Relaxed crystal structures

ScTeS (Cmcm), relaxed in r2SCAN+rVV10:
{"group": "Cmcm", "cell": {"a": 3.973, "b": 14.435, "c": 5.215}, "sites": [["Sc", "4c", 0, 0.1925, 0.25], ["Te", "4c", 0, 0.5398, 0.25], ["S", "4c", 0, 0.8059, 0.25]]}

Zr4GeTe5 (C2/m), relaxed in r2SCAN+rVV10:
{"group": "C2/m", "cell": {"a": 17.497, "b": 3.933, "c": 8.132, "beta": 101.98}, "sites": [["Zr", "4i", 0.157, 0, 0.0727], ["Zr", "4i", 0.5004, 0, 0.228], ["Ge", "2a", 0, 0, 0], ["Te", "2c", 0, 0, 0.5], ["Te", "4i", 0.33, 0, 0.1872], ["Te", "4i", 0.3329, 0, 0.6638]]}

Zr4GeTe5 (R-3m), relaxed in r2SCAN+rVV10:
{"group": "R-3m", "cell": {"a": 3.951, "c": 60.442}, "sites": [["Ge", "3a", 0, 0, 0], ["Te", "3b", 0, 0, 0.5], ["Te", "6c", 0, 0, 0.1072], ["Zr", "6c", 0, 0, 0.1969], ["Zr", "6c", 0, 0, 0.3078], ["Te", "6c", 0, 0, 0.3886]]}
